Relaxed structures: Sr2NiO2Br2

In Sr2NiO2Br2, the spins of the Ni atoms were started parallel, alternating in sign from one plane of Ni to the next, or absent. Indices refer to the conventional cell of the ordered crystal (I4/mmm). The atoms, the lattice and the sizes of the moments relaxed in each state.

Sr2NiO2Br2 (I4/mmm), spins alternating (001) planes, relaxed in rev-vdW-DF2 (VASP):
{"group": "I4/mmm", "cell": {"a": 3.907, "c": 17.949}, "sites": [["Br", "4e", 0, 0, 0.1776], ["Ni", "2a", 0, 0, 0], ["O", "4c", 0, 0.5, 0], ["Sr", "4e", 0, 0, 0.4045]]}

Sr2NiO2Br2 (I4/mmm), spins alternating (110) planes, relaxed in rev-vdW-DF2 (VASP):
{"group": "I4/mmm", "cell": {"a": 3.906, "c": 17.961}, "sites": [["Br", "4e", 0, 0, 0.1775], ["Ni", "2a", 0, 0, 0], ["O", "4c", 0, 0.5, 0], ["Sr", "4e", 0, 0, 0.4046]]}

Sr2NiO2Br2 (started in I4/mmm), spins alternating (101) planes, relaxed in rev-vdW-DF2 (VASP):
{"group": "Immm", "cell": {"a": 3.884, "b": 3.938, "c": 17.911}, "sites": [["Br", "4i", 0, 0, 0.1777], ["Ni", "2a", 0, 0, 0], ["O", "2b", 0, 0.5, 0.5], ["O", "2d", 0, 0.5, 0], ["Sr", "4i", 0, 0, 0.4044]]}

Sr2NiO2Br2 (I4/mmm), no spin, relaxed in rev-vdW-DF2 (VASP):
{"group": "I4/mmm", "cell": {"a": 3.905, "c": 17.964}, "sites": [["Br", "4e", 0, 0, 0.1775], ["Ni", "2a", 0, 0, 0], ["O", "4c", 0, 0.5, 0], ["Sr", "4e", 0, 0, 0.4046]]}
